Relaxed surfaces of RbPrCdSe3 (Cmcm)

Miller indices refer to the conventional cell with roughly a = 4.4 Å, b = 15.7 Å, c = 11.5 Å. A slab's termination, or an adsorbate's site, needn't be the most stable one. Unless it was free, the lattice is the bulk crystal's, which may come from another functional.

A (010) slab (4 Cd, 4 Pr, 4 Rb and 12 Se atoms), relaxed in r2SCAN+rVV10:
24
Lattice="4.36 0 0 0 11.4008 0 0 0 31.0608" pbc="T T F"
Rb 0 2.85 8.302
Se 2.18 0.693 9.815
Se 2.18 5.008 9.815
Se 0 8.551 10.702
Cd 2.18 2.85 11.305
Pr 0 5.753 11.774
Pr 0 11.348 11.774
Cd 2.18 8.551 12.268
Se 0 2.85 12.842
Se 2.18 6.347 13.709
Se 2.18 10.754 13.709
Rb 2.18 2.85 15.501
Rb 0 8.551 15.56
Se 0 0.647 17.351
Se 0 5.054 17.351
Se 2.18 8.551 18.219
Cd 0 2.85 18.793
Pr 2.18 0.053 19.287
Pr 2.18 5.648 19.287
Cd 0 8.551 19.756
Se 2.18 2.85 20.359
Se 0 6.393 21.246
Se 0 10.708 21.246
Rb 2.18 8.551 22.758

A (010) slab (4 Cd, 4 Pr, 4 Rb and 12 Se atoms), relaxed in r2SCAN+rVV10:
24
Lattice="4.36 0 0 0 11.4008 0 0 0 30.7744" pbc="T T F"
Rb 0 8.551 8.417
Se 0 0.433 9.691
Se 0 5.268 9.691
Cd 0 2.85 10.641
Se 2.18 8.551 10.789
Pr 2.18 0.019 11.702
Pr 2.18 5.682 11.702
Se 2.18 2.85 12.426
Cd 0 8.551 12.419
Se 0 6.311 13.701
Se 0 10.79 13.701
Rb 0 2.85 15.151
Rb 2.18 8.551 15.623
Se 2.18 0.611 17.073
Se 2.18 5.089 17.073
Se 0 8.551 18.348
Cd 2.18 2.85 18.356
Pr 0 5.719 19.072
Pr 0 11.382 19.072
Se 0 2.85 19.985
Cd 2.18 8.551 20.134
Se 2.18 6.133 21.084
Se 2.18 10.968 21.084
Rb 2.18 2.85 22.358

A (130) slab (8 Cd, 8 Pr, 8 Rb and 24 Se atoms), relaxed in r2SCAN+rVV10:
48
Lattice="9.9576 0 0 0 11.4008 0 0 0 28.2816" pbc="T T F"
Cd 6.155 2.85 8.328
Rb -0.001 2.85 8.508
Se 3.497 2.85 8.597
Se 7.135 0.581 8.754
Se 7.135 5.12 8.754
Pr 4.387 0.005 9.493
Pr 4.387 5.696 9.493
Se 1.423 6.235 9.565
Rb 8.455 8.551 9.645
Se 1.423 10.866 9.565
Se 4.96 8.551 9.706
Cd 2.354 8.551 10.305
Cd 3.24 2.85 11.269
Rb 7.18 2.85 11.838
Se 0.623 2.85 11.874
Se 4.305 0.669 12.276
Se 4.305 5.032 12.276
Pr 1.332 5.722 12.494
Pr 1.332 11.379 12.494
Se 8.399 6.324 12.835
Se 8.399 10.777 12.835
Se 2.104 8.551 13.085
Rb 5.573 8.551 13.137
Cd 9.427 8.551 13.7
Cd 0.401 2.85 14.582
Rb 4.254 2.85 15.145
Se 7.723 2.85 15.196
Se 1.428 0.624 15.446
Se 1.428 5.076 15.446
Pr 8.495 0.021 15.787
Pr 8.495 5.679 15.787
Se 5.522 6.369 16.006
Se 5.522 10.732 16.006
Rb 2.648 8.551 16.444
Se 9.205 8.551 16.408
Cd 6.588 8.551 17.012
Cd 7.474 2.85 17.976
Rb 1.372 2.85 18.637
Se 4.867 2.85 18.575
Se 8.404 0.535 18.717
Se 8.404 5.166 18.717
Pr 5.441 5.705 18.789
Pr 5.441 11.396 18.789
Se 2.692 6.281 19.527
Se 2.692 10.82 19.527
Se 6.331 8.551 19.685
Rb 9.828 8.551 19.773
Cd 3.673 8.551 19.954

A (011) slab (6 Cd, 6 Pr, 6 Rb and 18 Se atoms), relaxed in r2SCAN+rVV10:
36
Lattice="4.36 0 0 0 18.8548 0 0 0 30.2293" pbc="T T F"
Cd 0 0.251 8.128
Se 2.18 1.545 8.647
Se 0 16.665 8.926
Se 2.18 6.472 9.873
Pr 2.18 17.89 10.522
Rb 0 3.583 10.566
Pr 0 8.471 10.627
Se 2.18 10.362 10.774
Rb 0 12.978 10.91
Se 0 0.252 12.239
Se 2.18 15.362 12.224
Cd 2.18 6.266 12.445
Cd 0 16.669 13.15
Se 2.18 3.862 13.449
Se 0 7.584 13.431
Se 0 12.533 14.473
Rb 2.18 0.432 15.141
Pr 0 5.068 15.115
Rb 2.18 9.704 15.088
Pr 2.18 14.495 15.115
Se 0 16.458 15.756
Se 0 2.551 16.798
Se 2.18 6.273 16.78
Cd 0 12.321 17.079
Cd 2.18 3.87 17.785
Se 0 9.884 17.99
Se 2.18 13.628 18.005
Rb 0 16.012 19.32
Se 2.18 18.628 19.455
Pr 0 1.664 19.602
Rb 0 6.553 19.664
Pr 2.18 11.1 19.708
Se 2.18 3.664 20.356
Se 0 12.325 21.303
Se 2.18 8.59 21.582
Cd 0 9.885 22.102

A (041) slab (6 Cd, 6 Pr, 6 Rb and 18 Se atoms), relaxed in r2SCAN+rVV10 with the first 18 atoms held:
36
Lattice="4.36 0 0 2.18 24.0061 0 0 0 29.6199" pbc="T T F"
Se 2.18 0.503 12.355
Se 2.18 14.849 12.4
Pr 2.18 17.875 12.476
Se 4.36 11.24 12.596
Se 2.18 20.9 12.551
Rb 4.36 3.187 13.435
Cd 4.36 15.351 13.923
Se 4.36 7.039 13.979
Pr 2.18 12.46 14.259
Se 4.36 17.881 14.538
Cd 4.36 9.57 14.594
Rb 4.36 21.734 15.082
Se 4.36 13.68 15.921
Se 2.18 4.02 15.966
Pr 2.18 7.046 16.042
Se 2.18 10.072 16.117
Se 4.36 0.412 16.162
Rb 2.18 16.364 17.001
Rb 2.18 19.636 8.252
Se 4.36 22.218 9.06
Se 4.36 17.996 10.331
Cd 4.36 20.483 11.04
Pr 2.18 23.298 10.961
Rb 2.18 8.766 11.83
Cd 4.36 4.447 17.441
Se 2.18 20.162 17.429
Pr 2.18 1.47 17.882
Se 4.36 6.995 18.084
Cd 2.18 22.659 18.182
Se 4.36 2.869 19.489
Se 4.36 16.939 19.586
Pr 4.36 20.122 19.57
Se 4.36 23.174 19.666
Rb 2.18 5.385 20.301
Cd 2.18 17.689 20.761
Se 2.18 20.107 21.553
